Relaxed point defects in AsS (P21/c)

Each is one defect in a periodic cell, named by the atoms that it adds and removes. Nearby atoms may have rearranged, and its site needn't be the most stable one. Unless it was free, the lattice is the bulk crystal's, which may come from another functional.

One interstitial As atom (As33S32, charge +1), relaxed in HSE06:
65
Lattice="-3.9226 0 8.9225 -9.2777 0 -8.9596 0 -13.5751 0" pbc="T T T"
S -9.604 -10.497 -7.034
As -6.455 -11.908 -6.07
S -9.743 -0.056 -6.069
S -7.491 -7.712 -5.903
As -9.687 -7.2 -5.707
As -10.501 -11.659 -5.354
S -7.685 -4.216 -5.302
As -9.789 -4.801 -4.917
As -5.859 -9.151 -3.828
As -5.489 -1.865 -3.713
S -7.933 -9.779 -3.325
As -6.002 -6.677 -3.185
S -6.293 -13.505 -2.963
As -9.593 -1.608 -3.018
As -3.102 -1.706 -2.819
S -11.558 -9.829 -2.669
S -8.106 -6.59 -2.46
S -9.772 -13.143 -2.119
S -6.389 -3.105 -2.089
S -4.952 -9.997 -1.984
S -3.237 -13.275 -1.843
S -11.757 -6.659 -1.801
As -8.279 -8.595 -1.474
As -11.875 -13.157 -1.4
S -5.097 -6.819 -1.144
S -9.94 -2.677 -1.093
As -5.288 -13.346 -0.965
As -12.458 -8.642 -1.008
S -3.332 -2.875 -0.932
As -12.01 -2.004 -0.601
As -5.95 -8.763 -0.43
As -5.376 -2.253 -0.305
As -1.393 -11.36 0.179
As -7.994 -11.382 0.43
As -0.402 -4.781 0.587
As -7.594 -4.845 0.821
S -3.405 -10.697 0.853
As -1.498 -0.245 0.911
S -10.058 -10.759 0.965
S -1.002 -6.886 1.133
As -10.621 -6.826 1.128
As -8.103 -0.271 1.121
As -11.281 -4.446 1.424
As -5.174 -5.051 1.589
S -8.319 -6.852 1.679
S -3.54 -0.265 1.804
S -10.197 -0.332 1.871
S -7.065 -10.512 2.256
S -1.453 -3.802 2.282
S -8.373 -3.638 2.509
S -5.364 -7.063 2.616
As -3.628 -11.816 2.765
S -7.161 -0.083 3.135
S -5.229 -3.837 3.453
As -8.038 -11.726 3.851
As -7.149 -6.858 3.919
As -7.217 -4.366 4.274
As -3.38 -9.026 4.541
As -2.645 -1.831 4.927
As -3.489 -6.555 5.172
S -5.394 -9.685 5.25
S -3.522 -13.447 5.55
S -5.532 -6.51 6.12
S -3.638 -2.969 6.565
As -5.595 -8.557 7.144

One interstitial As atom (As33S32, atomic moments summing to 0.5 μB), loosely relaxed in HSE06:
65
Lattice="-3.9226 0 8.9225 -9.2777 0 -8.9596 0 -13.5751 0" pbc="T T T"
S -9.55 -10.486 -6.77
S -7.83 -6.877 -6.255
S -7.623 -3.335 -6.056
S -9.637 -0.038 -5.838
As -9.995 -7.086 -5.718
As -10.509 -11.67 -5.14
As -10.655 -4.82 -4.926
As -8.47 -4.078 -4.184
As -6.041 -8.991 -4.124
As -5.177 -1.882 -3.791
S -8.057 -9.708 -3.536
As -6.21 -6.555 -3.336
S -6.037 -13.513 -3.092
As -9.41 -1.564 -2.93
S -8.267 -6.618 -2.478
S -11.593 -9.862 -2.355
S -4.998 -9.892 -2.373
S -6.099 -3.063 -2.136
S -2.996 -13.224 -1.905
S -9.634 -13.11 -1.882
As -8.318 -8.666 -1.58
As -1.772 -8.725 -1.564
S -11.893 -6.723 -1.474
S -5.172 -6.776 -1.367
As -11.703 -13.266 -1.13
As -5.069 -13.288 -1.09
S -3.073 -2.795 -0.956
S -9.654 -2.729 -1.041
As -5.936 -8.766 -0.694
As -12.58 -8.711 -0.718
As -11.728 -2.173 -0.461
As -5.118 -2.166 -0.352
As -7.854 -11.35 0.39
As -1.24 -11.388 0.401
As -0.726 -4.9 0.533
As -7.224 -4.918 0.573
S -3.299 -10.753 0.958
S -9.905 -10.704 0.963
As -1.315 -0.267 1.112
As -7.939 -0.232 1.079
S -1.542 -6.883 1.184
S -8.164 -6.825 1.283
As -11.595 -5.047 1.385
As -4.898 -5.156 1.578
S -10.015 -0.29 1.879
S -3.396 -0.33 1.901
S -1.676 -3.681 2.139
S -6.873 -10.48 2.188
S -8.158 -3.674 2.162
S -5.156 -7.162 2.545
As -10.178 -11.856 2.85
As -3.579 -11.885 2.856
S -6.974 -0.049 3.089
As -7.248 -7.037 3.307
S -5.172 -4.001 3.467
As -7.824 -11.683 3.806
As -7.261 -4.561 3.99
As -3.401 -9.064 4.833
As -2.494 -1.843 5.093
S -5.388 -9.836 5.451
As -3.691 -6.608 5.52
S -3.37 -13.487 5.808
As -6.739 -1.666 6.065
S -5.731 -6.702 6.394
S -3.425 -3.064 6.712

One interstitial As atom (As33S32, charge -1), loosely relaxed in HSE06:
65
Lattice="-3.9226 0 8.9225 -9.2777 0 -8.9596 0 -13.5751 0" pbc="T T T"
S -9.562 -10.48 -6.729
S -7.883 -6.773 -6.171
As -6.258 -11.871 -5.986
S -7.769 -3.225 -6.002
S -9.63 -0.053 -5.885
As -10.068 -6.994 -5.728
As -10.512 -11.717 -5.117
As -10.834 -4.745 -5.015
As -6.071 -9.011 -4.107
As -8.659 -4.06 -4.134
As -5.11 -1.887 -3.847
S -8.063 -9.769 -3.501
As -6.274 -6.585 -3.307
As -9.292 -1.783 -3.188
S -6.027 -13.561 -3.108
S -5.008 -9.913 -2.362
S -8.32 -6.689 -2.433
S -11.619 -9.859 -2.345
S -6.025 -3.122 -2.219
S -2.999 -13.207 -1.897
S -9.455 -12.94 -1.619
As -8.331 -8.736 -1.539
As -1.791 -8.718 -1.54
S -11.909 -6.719 -1.461
S -5.218 -6.815 -1.344
As -11.515 -13.252 -1.074
As -5.081 -13.335 -1.102
S -9.487 -2.754 -1.149
S -3.031 -2.787 -0.996
As -5.948 -8.818 -0.666
As -12.596 -8.708 -0.701
As -11.526 -2.193 -0.503
As -5.098 -2.223 -0.406
As -7.974 -11.347 0.378
As -1.224 -11.349 0.414
As -0.672 -4.857 0.488
As -7.253 -4.94 0.553
S -3.294 -10.745 0.988
As -8.004 -0.192 1.033
S -9.975 -10.665 1.087
S -1.519 -6.835 1.134
As -1.296 -0.236 1.06
S -8.182 -6.847 1.282
As -11.577 -4.934 1.467
As -4.93 -5.169 1.566
S -10.041 -0.293 1.935
S -3.38 -0.335 1.856
S -1.714 -3.623 2.02
S -8.191 -3.692 2.14
S -6.919 -10.458 2.195
S -5.176 -7.171 2.544
As -3.579 -11.92 2.862
S -6.985 -0.056 3.06
As -7.269 -7.051 3.306
S -5.216 -4.012 3.453
As -7.796 -11.691 3.814
As -7.302 -4.572 3.977
As -3.424 -9.056 4.847
As -2.423 -1.888 5.052
S -5.412 -9.821 5.471
As -3.716 -6.6 5.541
S -3.154 -13.484 5.808
As -6.688 -1.625 6.043
S -5.756 -6.694 6.415
S -3.321 -3.075 6.711

One interstitial As atom (As33S32, charge -3), relaxed in HSE06:
65
Lattice="-3.9226 0 8.9225 -9.2777 0 -8.9596 0 -13.5751 0" pbc="T T T"
S -9.674 -10.453 -6.744
S -7.698 -7.141 -6.405
As -6.403 -11.948 -6.104
S -9.776 -0.033 -5.908
S -7.757 -3.908 -5.614
As -9.722 -6.994 -5.469
As -10.601 -11.69 -5.133
As -9.761 -4.56 -4.891
As -6.224 -9.107 -3.945
As -4.961 -1.931 -3.783
As -6.235 -6.562 -3.526
S -8.201 -9.666 -3.129
S -8.29 -6.208 -2.954
S -5.994 -0.106 -3.029
As -9.347 -1.765 -2.414
S -11.674 -9.941 -2.289
S -5.036 -9.893 -2.226
S -5.66 -3.352 -2.218
S -2.859 -13.086 -1.908
S -9.914 -13.319 -1.632
As -1.734 -8.456 -1.627
S -5.239 -6.637 -1.469
S -11.67 -6.804 -1.41
As -12.112 -13.442 -1.326
S -2.541 -2.868 -1.271
As -8.24 -8.64 -1.093
As -5.485 -0.208 -0.817
As -12.603 -8.702 -0.677
S -10.233 -2.939 -0.722
As -12.36 -2.343 -0.666
As -5.812 -8.598 -0.584
As -4.61 -2.497 -0.39
As -7.345 -1.819 -0.332
As -8.159 -10.933 0.067
As -1.385 -11.304 0.389
As -0.66 -4.991 0.636
As -7.367 -4.892 0.66
S -10.235 -10.717 0.943
S -3.422 -10.655 1.005
As -1.525 -0.184 1.031
As -8.206 -0.084 1.118
S -1.463 -6.922 1.432
S -8.132 -6.874 1.483
As -11.474 -5.159 1.493
As -4.955 -5.098 1.522
S -3.562 -0.24 1.931
S -7.121 -10.315 1.998
S -10.232 -0.472 2.06
S -1.544 -3.719 2.223
S -8.258 -3.743 2.361
S -5.075 -7.083 2.607
As -3.689 -11.802 2.894
S -7.058 -0.044 3.083
S -5.161 -3.909 3.393
As -7.131 -7.018 3.467
As -7.92 -11.632 3.628
As -7.179 -4.558 4.113
As -3.311 -9.03 4.853
As -2.263 -1.994 4.998
S -5.382 -9.613 5.408
As -3.343 -6.569 5.543
S -3.361 -0.089 5.492
As -6.492 -1.378 5.953
S -5.421 -6.448 6.345
S -3.602 -3.206 6.323

One interstitial As atom (As33S32, charge -2, atomic moments summing to 0.6 μB), loosely relaxed in HSE06:
65
Lattice="-3.9226 0 8.9225 -9.2777 0 -8.9596 0 -13.5751 0" pbc="T T T"
S -9.677 -10.454 -6.783
S -7.715 -7.176 -6.348
As -6.422 -11.917 -6.039
S -9.784 -0.03 -5.907
As -9.79 -7.067 -5.548
S -7.804 -3.999 -5.446
As -10.61 -11.674 -5.162
As -9.866 -4.603 -4.878
As -6.034 -9.138 -3.965
As -4.994 -1.948 -3.794
As -6.063 -6.625 -3.388
S -8.095 -9.668 -3.334
S -5.97 -0.088 -3.065
S -8.124 -6.449 -2.628
As -9.401 -1.737 -2.462
S -11.618 -9.889 -2.363
S -5.731 -3.309 -2.179
S -5.059 -9.971 -2.146
S -2.874 -13.12 -1.931
S -9.92 -13.277 -1.681
As -1.709 -8.496 -1.624
As -8.295 -8.485 -1.434
S -11.696 -6.75 -1.441
S -5.082 -6.75 -1.375
As -12.115 -13.385 -1.327
S -2.568 -2.901 -1.278
As -5.425 -0.143 -0.856
As -12.548 -8.693 -0.724
S -10.228 -2.878 -0.717
As -5.955 -8.661 -0.568
As -12.356 -2.286 -0.642
As -4.614 -2.452 -0.381
As -7.319 -1.762 -0.427
As -8.129 -11.036 0.27
As -1.409 -11.314 0.368
As -7.356 -4.833 0.632
As -0.591 -4.964 0.653
S -10.199 -10.672 1.016
S -3.444 -10.659 0.979
As -1.538 -0.19 1.045
As -8.227 -0.089 1.114
S -1.466 -6.899 1.393
S -8.133 -6.837 1.387
As -4.95 -5.046 1.501
As -11.446 -5.17 1.605
S -3.58 -0.24 1.932
S -10.281 -0.397 1.997
S -7.104 -10.364 2.14
S -8.265 -3.72 2.343
S -1.545 -3.741 2.255
S -5.066 -7.062 2.539
As -3.701 -11.792 2.878
S -7.095 -0.054 3.061
As -7.129 -7.024 3.368
S -5.172 -3.899 3.397
As -7.963 -11.684 3.752
As -7.189 -4.572 4.082
As -3.325 -8.994 4.805
As -2.317 -1.969 4.998
S -5.368 -9.633 5.403
As -3.407 -6.536 5.521
S -3.394 -0.059 5.501
As -6.517 -1.42 5.941
S -5.472 -6.472 6.349
S -3.618 -3.172 6.363
